Relaxed point defects in Ag2SnSeS2 (Cmc21)

Each is one defect in a periodic cell, named by the atoms that it adds and removes. Nearby atoms may have rearranged, and its site needn't be the most stable one. Unless it was free, the lattice is the bulk crystal's, which may come from another functional.

Ag in place of one Se atom (Ag17S16Se7Sn8, charge -1), relaxed in r2SCAN:
48
Lattice="0 7.2316 -6.8698 0 7.2316 6.8698 12.3697 0 0" pbc="T T T"
S 2.03 8.52 -4.576
S 10.335 8.521 -4.616
Se 6.178 8.466 -4.503
S 4.171 4.888 -4.396
S 8.179 4.882 -4.388
Se 12.36 4.945 -4.322
Sn 6.175 5.978 -3.738
Ag 10.132 6.291 -3.561
Ag 2.205 6.277 -3.53
Sn 12.357 9.339 -3.515
Ag 3.914 9.73 -3.464
Ag 8.444 9.68 -3.461
Se 0.012 2.402 -1.07
Se 6.185 6.013 -1.092
Se 6.21 13.28 -1.069
S 1.976 5.991 -0.991
S 10.416 5.997 -1.024
S 4.166 2.372 -0.91
S 8.194 2.418 -0.913
S 4.158 9.579 -0.926
S 8.219 9.561 -0.924
S 1.904 13.068 -0.937
S 10.483 13.077 -0.94
Ag 12.345 9.158 -0.827
Sn 6.193 1.3 -0.269
Sn 6.182 8.492 -0.285
Ag 2.167 0.952 -0.188
Ag 10.193 0.982 -0.237
Sn 0.005 4.852 -0.201
Sn 0.005 11.74 -0.125
Ag 3.978 11.995 -0.059
Ag 3.981 4.757 -0.005
Ag 8.413 4.808 0.009
Ag 8.45 11.953 -0.04
Ag 2.424 8.088 0.198
Ag 9.938 8.055 0.218
Se 6.179 8.445 2.348
Se 12.367 4.688 2.356
S 4.159 4.896 2.525
S 8.205 4.873 2.532
S 2.002 8.518 2.596
S 10.365 8.516 2.603
Sn 6.187 5.963 3.167
Sn 0 9.707 3.19
Ag 2.044 6.08 3.431
Ag 10.306 6.067 3.425
Ag 8.321 9.783 3.445
Ag 4.032 9.799 3.455

Ag in place of one Se atom (Ag17S16Se7Sn8, charge -3), relaxed in r2SCAN:
48
Lattice="0 7.2316 -6.8698 0 7.2316 6.8698 12.3697 0 0" pbc="T T T"
S 2.032 8.469 -4.634
S 10.396 8.477 -4.642
Se 6.191 8.475 -4.503
S 4.211 4.911 -4.344
S 8.163 4.895 -4.34
Se 12.364 4.933 -4.318
Sn 6.19 6.023 -3.585
Ag 2.217 6.27 -3.503
Ag 10.129 6.281 -3.521
Sn 0.03 9.291 -3.523
Ag 8.503 9.699 -3.501
Ag 3.879 9.753 -3.473
Se 12.357 2.364 -1.096
Se 6.187 6.446 -1.052
S 1.987 5.843 -0.99
S 10.391 5.908 -0.986
S 3.625 9.563 -1.016
S 8.645 9.606 -1.037
S 4.254 2.489 -0.909
S 8.122 2.499 -0.899
Ag 0.094 9.292 -0.853
S 1.909 13.216 -0.887
Se 6.169 13.184 -0.935
S 10.456 13.197 -0.924
Ag 2.249 1.134 -0.258
Ag 10.106 1.101 -0.261
Sn 6.189 1.259 -0.255
Sn 6.145 9.309 -0.279
Sn 12.357 4.787 -0.194
Sn 12.366 11.858 -0.169
Ag 4.204 4.95 -0.04
Ag 8.194 4.976 -0.041
Ag 3.863 11.851 0.007
Ag 8.481 11.898 -0.012
Ag 10.109 8.06 0.177
Ag 2.29 7.92 0.261
Se 0.017 4.66 2.369
Se 6.202 8.371 2.368
S 4.204 4.888 2.494
S 8.177 4.867 2.491
S 10.378 8.478 2.606
S 2.025 8.491 2.65
Sn 0.007 9.68 3.163
Sn 6.199 5.985 3.263
Ag 10.272 5.993 3.443
Ag 8.273 9.74 3.421
Ag 4.144 9.759 3.406
Ag 2.112 5.994 3.488

Ag in place of one Sn atom (Ag17S16Se8Sn7, charge -3), loosely relaxed in r2SCAN:
48
Lattice="0 7.2316 -6.8698 0 7.2316 6.8698 12.3697 0 0" pbc="T T T"
Se 12.361 4.903 -4.471
Se 6.169 8.453 -4.482
S 4.218 4.815 -4.374
S 10.068 8.473 -4.384
S 8.175 4.83 -4.348
S 2.35 8.399 -4.34
Ag 0.028 8.774 -4.11
Sn 6.188 5.971 -3.72
Ag 2.202 6.125 -3.392
Ag 10.16 6.216 -3.425
Ag 3.912 9.995 -3.373
Ag 8.342 9.866 -3.348
Se 0.004 9.716 -1.323
Se 0.018 2.471 -1.055
Se 6.184 6.062 -1.076
S 1.957 13.22 -0.954
S 10.406 13.218 -0.973
Se 6.179 13.275 -1.033
S 4.183 2.36 -0.916
S 8.195 2.381 -0.907
S 2.013 5.995 -0.883
S 10.366 5.998 -0.912
S 4.137 9.564 -0.883
S 8.236 9.588 -0.847
Sn 6.187 8.554 -0.252
Sn 12.363 11.989 -0.272
Sn 6.195 1.293 -0.221
Sn 12.368 4.947 -0.101
Ag 10.245 1.079 0.047
Ag 3.997 4.71 0.026
Ag 8.371 4.753 0.031
Ag 1.899 8.435 -0.028
Ag 10.476 8.441 -0.029
Ag 3.924 11.944 -0.03
Ag 8.421 12 -0.005
Ag 2.161 1.057 0.092
Se 0 4.52 2.356
Se 6.195 8.487 2.388
S 4.137 5.041 2.54
S 1.973 8.509 2.52
S 10.397 8.503 2.52
S 8.219 4.964 2.556
Sn 6.196 6.021 3.197
Sn -0.001 9.672 3.216
Ag 10.478 6.05 3.343
Ag 1.844 6.076 3.372
Ag 3.988 9.707 3.446
Ag 8.386 9.711 3.453

Ag in place of one Sn atom (Ag17S16Se8Sn7, charge -2, atomic moments summing to 0.8 μB), relaxed in r2SCAN:
48
Lattice="0 7.2316 -6.8698 0 7.2316 6.8698 12.3697 0 0" pbc="T T T"
Se 12.361 4.872 -4.468
Se 6.154 8.441 -4.499
S 10.102 8.509 -4.392
S 4.183 4.866 -4.342
S 8.219 4.883 -4.334
S 2.263 8.482 -4.343
Ag 12.366 9.118 -4.089
Sn 6.195 5.973 -3.705
Ag 2.172 6.209 -3.424
Ag 10.202 6.273 -3.407
Ag 8.291 9.835 -3.381
Ag 3.994 9.923 -3.373
Se 0.005 9.69 -1.239
Se 0.009 2.435 -1.057
Se 6.188 6.045 -1.067
S 10.391 13.194 -0.954
Se 6.183 13.256 -1.039
S 4.173 2.345 -0.93
S 8.195 2.358 -0.93
S 2.015 5.978 -0.903
S 10.368 5.973 -0.901
S 4.148 9.569 -0.873
S 8.231 9.57 -0.868
S 1.967 13.208 -0.928
Sn 6.19 8.531 -0.25
Sn 12.364 11.997 -0.262
Sn 6.189 1.279 -0.247
Sn 0.009 4.91 -0.145
Ag 10.23 1.046 0.037
Ag 4 4.694 0.014
Ag 8.363 4.712 0.021
Ag 1.954 8.4 -0.03
Ag 10.423 8.405 -0.03
Ag 3.943 11.943 0
Ag 8.406 11.952 0.004
Ag 2.137 1.061 0.084
Se 0.014 4.57 2.363
Se 6.191 8.473 2.386
S 8.223 4.939 2.546
S 4.152 4.987 2.533
S 1.984 8.488 2.52
S 10.388 8.486 2.52
Sn 6.198 5.997 3.195
Sn 0.001 9.635 3.206
Ag 1.93 6.09 3.4
Ag 10.432 6.069 3.366
Ag 3.994 9.728 3.426
Ag 8.378 9.737 3.422

Sn in place of one S atom (Ag16S15Se8Sn9, charge -2), loosely relaxed in r2SCAN:
48
Lattice="0 7.2316 -6.8698 0 7.2316 6.8698 12.3697 0 0" pbc="T T T"
Sn 2.125 8.433 -4.904
Se 12.299 4.914 -4.56
Se 6.37 8.438 -4.485
S 4.162 4.991 -4.317
S 8.235 4.812 -4.218
S 10.144 8.717 -4.157
Sn 6.241 5.97 -3.656
Sn 12.299 9.67 -3.587
Ag 10.198 6.305 -3.532
Ag 4.075 9.561 -3.455
Ag 2.011 5.986 -3.381
Ag 8.226 10.192 -3.326
S 2.047 12.757 -1.242
S 4.487 2.348 -1.063
S 10.457 5.615 -1.052
Se 6.163 6.069 -1.028
S 4.115 9.578 -0.962
Se 12.122 9.674 -0.951
Se 6.306 13.208 -1.001
S 8.418 2.344 -0.877
S 1.954 6.035 -0.863
S 8.222 9.565 -0.907
S 10.324 13.313 -0.916
Sn 6.433 1.193 -0.247
Ag 10.067 7.928 -0.215
Sn 6.161 8.578 -0.237
Sn 12.314 12.152 -0.248
Se 0.676 2.172 -0.123
Ag 3.94 4.654 -0.058
Sn 0.077 4.749 0.006
Ag 1.982 8.473 0.038
Ag 4.109 11.999 0.045
Ag 8.338 4.745 0.057
Ag 8.453 11.9 0.127
Ag 10.463 1.141 0.215
S 10.443 8.581 2.217
Se 6.222 8.723 2.305
S 3.937 4.573 2.464
S 7.958 5.149 2.495
Se 12.032 4.998 2.559
S 1.866 8.623 2.557
Sn 5.796 6.112 3.138
Ag 2.073 6.2 3.072
Ag 3.926 9.776 3.259
Ag 9.863 6.535 3.501
Ag 8.523 9.552 3.462
Sn 12.188 9.671 3.59
Ag 2.856 7.763 5.986

Sn in place of one S atom (Ag16S15Se8Sn9, charge -1, atomic moments summing to 0.6 μB), loosely relaxed in r2SCAN:
48
Lattice="0 7.2316 -6.8698 0 7.2316 6.8698 12.3697 0 0" pbc="T T T"
Sn 2.139 8.441 -4.869
Se 12.295 4.961 -4.564
Se 6.331 8.453 -4.517
S 8.204 4.799 -4.29
S 4.182 4.966 -4.339
S 10.124 8.699 -4.159
Sn 6.243 5.977 -3.687
Sn 12.282 9.631 -3.564
Ag 10.165 6.278 -3.543
Ag 4.136 9.786 -3.518
Ag 2.037 5.958 -3.377
Ag 8.223 10.091 -3.229
S 2.04 12.731 -1.22
S 10.498 5.574 -1.066
Se 6.2 6.004 -1.053
Se 6.232 13.241 -1.074
S 4.418 2.387 -0.995
S 4.091 9.539 -0.995
S 8.409 2.336 -0.927
S 1.962 6 -0.855
Se 12.074 9.656 -0.944
S 10.318 13.318 -0.934
S 8.165 9.519 -0.802
Sn 6.405 1.256 -0.273
Sn 6.099 8.482 -0.261
Ag 10.071 7.869 -0.192
Sn 12.289 12.135 -0.243
Se 0.637 2.124 -0.134
Sn 0.103 4.703 0.011
Ag 3.974 4.721 -0.025
Ag 8.388 4.713 0.024
Ag 1.943 8.452 0
Ag 4.085 11.917 0.054
Ag 8.434 11.92 0.051
Ag 10.427 1.137 0.207
S 10.387 8.645 2.21
Se 6.073 8.509 2.368
S 4.099 4.938 2.51
S 8.161 5.052 2.5
S 1.814 8.716 2.506
Se 12.134 4.974 2.56
Sn 6.107 6.037 3.159
Ag 2.05 6.371 3.202
Ag 8.408 9.555 3.41
Ag 3.847 9.816 3.358
Ag 10.039 6.571 3.487
Sn 12.147 9.722 3.589
Ag 2.808 7.76 5.967

Sn in place of one Se atom (Ag16S16Se7Sn9, charge -2), relaxed in r2SCAN:
48
Lattice="0 7.2316 -6.8698 0 7.2316 6.8698 12.3697 0 0" pbc="T T T"
Se 0.008 4.856 -4.47
S 2.013 8.516 -4.497
Se 6.19 8.481 -4.486
S 10.399 8.517 -4.531
S 4.201 4.931 -4.372
S 8.183 4.927 -4.364
Sn 6.192 6.01 -3.618
Sn 0.015 9.526 -3.603
Ag 2.173 6.22 -3.502
Ag 10.198 6.239 -3.525
Ag 8.453 9.687 -3.385
Ag 3.938 9.751 -3.374
Se 0.018 2.382 -1.077
Se 6.186 6.319 -1.062
S 4.257 2.422 -0.958
S 2.049 5.833 -0.984
S 10.32 5.788 -1.01
Se 6.181 13.199 -1.041
S 8.123 2.439 -0.94
S 3.683 9.582 -0.905
S 8.793 9.603 -0.919
S 1.953 13.29 -0.884
S 10.389 13.288 -0.891
Sn 12.32 9.231 -0.799
Sn 6.225 9.079 -0.507
Sn 0.006 4.83 -0.267
Sn 12.353 12.016 -0.315
Sn 6.194 1.237 -0.249
Ag 10.15 1.197 -0.151
Ag 2.243 1.193 -0.118
Ag 4.193 4.799 -0.029
Ag 8.166 4.825 0.005
Ag 3.923 11.923 -0.032
Ag 8.399 11.927 -0.031
Ag 2.171 8.018 0.236
Ag 10.165 7.928 0.262
Se 6.202 8.417 2.244
Se 0.001 4.793 2.32
S 8.167 4.841 2.524
S 4.207 4.868 2.496
S 2.042 8.467 2.698
S 10.338 8.478 2.699
Sn 6.192 6.025 3.167
Sn 0.01 9.63 3.179
Ag 4.147 9.779 3.355
Ag 8.224 9.781 3.382
Ag 2.152 5.996 3.48
Ag 10.214 6.009 3.475

Sn in place of one Se atom (Ag16S16Se7Sn9, charge -1, atomic moments summing to 0.6 μB), relaxed in r2SCAN:
48
Lattice="0 7.2316 -6.8698 0 7.2316 6.8698 12.3697 0 0" pbc="T T T"
Se 0.007 4.89 -4.468
S 2.01 8.549 -4.478
Se 6.185 8.485 -4.493
S 10.383 8.558 -4.495
S 4.177 4.931 -4.388
S 8.201 4.923 -4.387
Sn 6.191 6.001 -3.718
Sn 0.012 9.573 -3.571
Ag 2.166 6.247 -3.509
Ag 10.201 6.256 -3.54
Ag 8.425 9.708 -3.415
Ag 3.943 9.761 -3.423
Se 0.01 2.42 -1.087
Se 6.185 6.064 -1.083
Se 6.188 13.246 -1.063
S 2.056 5.893 -0.99
S 10.325 5.87 -1.016
S 4.213 2.384 -0.942
S 8.158 2.409 -0.939
S 4.128 9.575 -0.902
S 8.27 9.563 -0.892
S 1.968 13.24 -0.902
S 10.392 13.249 -0.906
Sn -0.001 9.211 -0.792
Sn 6.193 1.267 -0.258
Sn 0.007 4.879 -0.276
Sn 6.195 8.552 -0.286
Sn 12.361 11.968 -0.307
Ag 2.187 1.13 -0.094
Ag 10.183 1.149 -0.112
Ag 8.411 11.958 -0.05
Ag 4.06 4.724 0.024
Ag 8.31 4.757 0.047
Ag 3.954 11.971 -0.043
Ag 2.332 8.135 0.147
Ag 10.056 8.085 0.155
Se 0.007 4.819 2.304
Se 6.19 8.457 2.351
S 4.177 4.898 2.529
S 8.205 4.874 2.549
S 2.034 8.506 2.626
S 10.35 8.507 2.623
Sn 6.195 5.984 3.175
Sn 0.008 9.665 3.171
Ag 4.047 9.83 3.416
Ag 8.323 9.816 3.415
Ag 2.107 6.08 3.463
Ag 10.271 6.072 3.459

Sn in place of one Ag atom (Ag15S16Se8Sn9, charge +3), loosely relaxed in r2SCAN:
48
Lattice="0 7.2316 -6.8698 0 7.2316 6.8698 12.3697 0 0" pbc="T T T"
Se 12.333 4.834 -4.468
Se 6.206 8.419 -4.471
S 2.01 8.511 -4.451
S 8.23 4.888 -4.354
S 10.336 8.513 -4.386
S 4.18 4.894 -4.346
Sn 6.215 5.936 -3.656
Sn 12.269 9.687 -3.723
Ag 2.149 6.083 -3.471
Ag 10.151 6.205 -3.413
Ag 4.101 9.746 -3.449
Ag 8.34 9.751 -3.389
Se 0.087 9.662 -1.101
Se 6.188 13.195 -1.087
Se 12.347 2.389 -1.026
S 2.052 5.991 -0.97
Se 6.207 5.994 -1.037
S 4.15 9.553 -0.956
S 4.091 2.289 -0.888
S 8.107 2.39 -0.94
S 10.364 5.926 -0.924
S 8.211 9.553 -0.896
S 10.333 13.208 -0.949
S 2.065 13.277 -0.825
Sn 6.179 8.482 -0.25
Sn 6.238 1.136 -0.191
Sn 0.045 4.999 -0.2
Sn 12.276 12.102 -0.199
Ag 10.034 1.054 -0.009
Sn 2.082 1.153 -0.049
Ag 8.36 4.723 0.041
Ag 4.043 4.768 -0.015
Ag 2.205 8.295 0.047
Ag 10.199 8.282 -0.013
Ag 4.129 11.855 0.029
Ag 8.342 11.907 0.007
Se 0.035 4.923 2.423
Se 6.19 8.445 2.383
S 4.161 4.859 2.503
S 8.203 4.852 2.534
S 2.066 8.481 2.547
S 10.346 8.509 2.508
Sn 6.189 5.96 3.136
Sn 0.021 9.541 3.082
Ag 10.141 6.177 3.416
Ag 4.048 9.784 3.387
Ag 8.339 9.775 3.416
Ag 2.248 6.153 3.465

Sn in place of one Ag atom (Ag15S16Se8Sn9, charge +1), relaxed in r2SCAN:
48
Lattice="0 7.2316 -6.8698 0 7.2316 6.8698 12.3697 0 0" pbc="T T T"
Se 12.348 4.841 -4.496
Se 6.163 8.463 -4.507
S 4.159 4.941 -4.353
S 8.196 4.891 -4.346
S 2.003 8.543 -4.254
S 10.344 8.509 -4.345
Sn 6.193 5.988 -3.684
Sn 12.317 9.623 -3.65
Ag 2.138 6.132 -3.437
Ag 10.175 6.164 -3.432
Ag 8.32 9.75 -3.435
Ag 4.06 9.817 -3.403
Se 12.236 2.464 -1.071
Se 6.206 6.013 -1.06
Se 6.18 13.284 -1.07
S 4.402 2.511 -1.011
Se 12.3 9.52 -1.03
S 2.004 12.879 -0.998
S 10.344 13.124 -0.951
S 8.332 2.342 -0.893
S 2.006 5.952 -0.923
S 10.33 5.991 -0.926
S 4.169 9.552 -0.904
S 8.179 9.6 -0.929
Sn 6.319 1.277 -0.253
Sn 6.193 8.483 -0.26
Sn 12.339 4.947 -0.232
Sn 12.294 11.979 -0.237
Sn 2.25 1.035 -0.115
Ag 8.361 4.705 0.01
Ag 4.026 4.797 0.04
Ag 2.163 8.306 0.001
Ag 10.11 8.314 0.036
Ag 4.122 11.895 0.036
Ag 8.307 11.931 0.023
Ag 10.212 0.93 0.053
Se 12.354 4.853 2.392
Se 6.218 8.459 2.368
S 4.161 4.919 2.533
S 8.188 4.874 2.516
S 2.015 8.528 2.536
S 10.335 8.504 2.532
Sn 6.193 5.99 3.165
Sn 12.348 9.594 3.155
Ag 4.044 9.786 3.344
Ag 10.17 6.147 3.413
Ag 2.147 6.189 3.408
Ag 8.351 9.783 3.467

Sn in place of one Ag atom (Ag15S16Se8Sn9, charge +2, atomic moments summing to 0.7 μB), relaxed in r2SCAN:
48
Lattice="0 7.2316 -6.8698 0 7.2316 6.8698 12.3697 0 0" pbc="T T T"
Se 12.33 4.841 -4.487
Se 6.196 8.435 -4.487
S 4.176 4.907 -4.35
S 8.217 4.887 -4.35
S 10.342 8.52 -4.373
S 2.01 8.51 -4.326
Sn 6.208 5.957 -3.671
Sn 12.303 9.651 -3.69
Ag 2.142 6.081 -3.453
Ag 10.154 6.202 -3.423
Ag 4.087 9.761 -3.434
Ag 8.336 9.752 -3.404
Se 12.241 2.457 -1.076
Se 0.018 9.6 -1.067
Se 6.183 13.234 -1.077
Se 6.213 6.001 -1.049
S 10.348 13.174 -0.952
S 4.247 2.385 -0.933
S 8.208 2.372 -0.926
S 2.029 5.968 -0.944
S 10.339 5.977 -0.925
S 4.157 9.539 -0.935
S 8.189 9.586 -0.909
S 2.048 13.089 -0.894
Sn 6.187 8.48 -0.254
Sn 6.278 1.197 -0.219
Sn 12.366 4.977 -0.228
Sn 12.296 12.049 -0.221
Sn 2.136 1.116 -0.07
Ag 10.113 1.009 0.01
Ag 8.368 4.715 0.034
Ag 4.045 4.79 0.011
Ag 2.183 8.293 0.039
Ag 10.166 8.318 -0.002
Ag 4.127 11.851 0.029
Ag 8.335 11.933 0.014
Se 0.019 4.882 2.398
Se 6.196 8.448 2.376
S 4.162 4.881 2.521
S 8.196 4.863 2.529
S 10.339 8.499 2.506
S 2.036 8.507 2.552
Sn 12.359 9.571 3.11
Sn 6.19 5.971 3.154
Ag 2.205 6.167 3.448
Ag 10.166 6.156 3.412
Ag 4.048 9.782 3.387
Ag 8.346 9.769 3.427
